Relaxed structures from a DFT study of these cases:
- the Σ3 (111)[1-10] symmetric tilt grain boundary in CsCl-type IrAl; pulled along its normal at 0 K with the lateral lattice held, 32-site bicrystal 4.2 Å across at its narrowest with boundaries 14 Å apart
- a perfect crystal of CsCl-type IrAl; pulled normal to (111) at 0 K with the lateral lattice held and no shear, in its smallest cell

They can include metastable forms, forms that only their symmetry keeps from distorting, and reference structures, such as a clean host or a free molecule. Many lattices were held, and may come from another functional. Learned potentials proposed many of the starting structures, and made any amorphous part.

A periodic cell (1 Al and 1 Ir atoms), relaxed in PBEsol with the lattice held, which leaves a tensile stress of 34.6 GPa along z:
2
Lattice="0 -2.4421 2.0894 2.1149 1.221 2.0894 -2.1149 1.221 2.0894" pbc="T T T"
Ir 0 0 0
Al 0 0 3.134

A periodic cell (1 Al and 1 Ir atoms), relaxed in PBEsol with the lattice held, which leaves a tensile stress of 35.2 GPa along z:
2
Lattice="0 -2.4421 2.1412 2.1149 1.221 2.1412 -2.1149 1.221 2.1412" pbc="T T T"
Ir 0 0 0
Al 0 0 3.212

A periodic cell (1 Al and 1 Ir atoms), relaxed in PBEsol with the lattice held, which leaves a tensile stress of 35.6 GPa along z:
2
Lattice="0 -2.4421 2.193 2.1149 1.221 2.193 -2.1149 1.221 2.193" pbc="T T T"
Ir 0 0 0
Al 0 0 3.29

A periodic cell (1 Al and 1 Ir atoms), relaxed in PBEsol with the lattice held, which leaves a tensile stress of 35.6 GPa along z:
2
Lattice="0 -2.4421 2.2966 2.1149 1.221 2.2966 -2.1149 1.221 2.2966" pbc="T T T"
Ir 0 0 0
Al 0 0 3.445

A periodic cell (1 Al and 1 Ir atoms), relaxed in PBEsol with the lattice held, which leaves a tensile stress of 35.2 GPa along z:
2
Lattice="0 -2.4421 2.3484 2.1149 1.221 2.3484 -2.1149 1.221 2.3484" pbc="T T T"
Ir 0 0 0
Al 0 0 3.523

A periodic cell (1 Al and 1 Ir atoms), relaxed in PBEsol with the lattice held, which leaves a tensile stress of 34.7 GPa along z:
2
Lattice="0 -2.4421 2.4003 2.1149 1.221 2.4003 -2.1149 1.221 2.4003" pbc="T T T"
Ir 0 0 0
Al 0 0 3.6

A periodic cell (1 Al and 1 Ir atoms), relaxed in PBEsol with the lattice held, which leaves a tensile stress of 35.7 GPa along z:
2
Lattice="0 -2.4421 2.2578 2.1149 1.221 2.2578 -2.1149 1.221 2.2578" pbc="T T T"
Ir 0 0 0
Al 0 0 3.387

A periodic cell (1 Al and 1 Ir atoms), relaxed in RPBE with the lattice held, which leaves a tensile stress of 0.1 GPa along z:
2
Lattice="0 -2.4748 1.75 2.1433 1.2374 1.75 -2.1433 1.2374 1.75" pbc="T T T"
Ir 0 0 0
Al 0 0 2.625

A periodic cell (1 Al and 1 Ir atoms), relaxed in RPBE with the lattice held, which leaves a tensile stress of 9.8 GPa along z:
2
Lattice="0 -2.4748 1.8025 2.1433 1.2374 1.8025 -2.1433 1.2374 1.8025" pbc="T T T"
Ir 0 0 0
Al 0 0 2.704

A periodic cell (1 Al and 1 Ir atoms), relaxed in RPBE with the lattice held, which leaves a tensile stress of 16.8 GPa along z:
2
Lattice="0 -2.4748 1.855 2.1433 1.2374 1.855 -2.1433 1.2374 1.855" pbc="T T T"
Ir 0 0 0
Al 0 0 2.782

A periodic cell (1 Al and 1 Ir atoms), relaxed in RPBE with the lattice held, which leaves a tensile stress of 21.6 GPa along z:
2
Lattice="0 -2.4748 1.9075 2.1433 1.2374 1.9075 -2.1433 1.2374 1.9075" pbc="T T T"
Ir 0 0 0
Al 0 0 2.861

A periodic cell (1 Al and 1 Ir atoms), relaxed in RPBE with the lattice held, which leaves a tensile stress of 25.1 GPa along z:
2
Lattice="0 -2.4748 1.96 2.1433 1.2374 1.96 -2.1433 1.2374 1.96" pbc="T T T"
Ir 0 0 0
Al 0 0 2.94

A periodic cell (1 Al and 1 Ir atoms), relaxed in RPBE with the lattice held, which leaves a tensile stress of 27.5 GPa along z:
2
Lattice="0 -2.4748 2.0125 2.1433 1.2374 2.0125 -2.1433 1.2374 2.0125" pbc="T T T"
Ir 0 0 0
Al 0 0 3.019

A periodic cell (1 Al and 1 Ir atoms), relaxed in RPBE with the lattice held, which leaves a tensile stress of 29.0 GPa along z:
2
Lattice="0 -2.4748 2.065 2.1433 1.2374 2.065 -2.1433 1.2374 2.065" pbc="T T T"
Ir 0 0 0
Al 0 0 3.097

A periodic cell (1 Al and 1 Ir atoms), relaxed in RPBE with the lattice held, which leaves a tensile stress of 29.9 GPa along z:
2
Lattice="0 -2.4748 2.1175 2.1433 1.2374 2.1175 -2.1433 1.2374 2.1175" pbc="T T T"
Ir 0 0 0
Al 0 0 3.176

A periodic cell (1 Al and 1 Ir atoms), relaxed in RPBE with the lattice held, which leaves a tensile stress of 30.4 GPa along z:
2
Lattice="0 -2.4748 2.17 2.1433 1.2374 2.17 -2.1433 1.2374 2.17" pbc="T T T"
Ir 0 0 0
Al 0 0 3.255

A periodic cell (1 Al and 1 Ir atoms), relaxed in RPBE with the lattice held, which leaves a tensile stress of 30.7 GPa along z:
2
Lattice="0 -2.4748 2.2224 2.1433 1.2374 2.2224 -2.1433 1.2374 2.2224" pbc="T T T"
Ir 0 0 0
Al 0 0 3.334

A periodic cell (1 Al and 1 Ir atoms), relaxed in RPBE with the lattice held, which leaves a tensile stress of 30.8 GPa along z:
2
Lattice="0 -2.4748 2.2749 2.1433 1.2374 2.2749 -2.1433 1.2374 2.2749" pbc="T T T"
Ir 0 0 0
Al 0 0 3.412

A periodic cell (1 Al and 1 Ir atoms), relaxed in RPBE with the lattice held, which leaves a tensile stress of 30.6 GPa along z:
2
Lattice="0 -2.4748 2.3274 2.1433 1.2374 2.3274 -2.1433 1.2374 2.3274" pbc="T T T"
Ir 0 0 0
Al 0 0 3.491

A periodic cell (1 Al and 1 Ir atoms), relaxed in RPBE with the lattice held, which leaves a tensile stress of 30.2 GPa along z:
2
Lattice="0 -2.4748 2.3799 2.1433 1.2374 2.3799 -2.1433 1.2374 2.3799" pbc="T T T"
Ir 0 0 0
Al 0 0 3.57

A periodic cell (1 Al and 1 Ir atoms), relaxed in RPBE with the lattice held, which leaves a tensile stress of 29.7 GPa along z:
2
Lattice="0 -2.4748 2.4324 2.1433 1.2374 2.4324 -2.1433 1.2374 2.4324" pbc="T T T"
Ir 0 0 0
Al 0 0 3.649

A periodic cell (1 Al and 1 Ir atoms), relaxed in RPBE with the lattice held, which leaves a tensile stress of 30.7 GPa along z:
2
Lattice="0 -2.4748 2.2881 2.1433 1.2374 2.2881 -2.1433 1.2374 2.2881" pbc="T T T"
Ir 0 0 0
Al 0 0 3.432
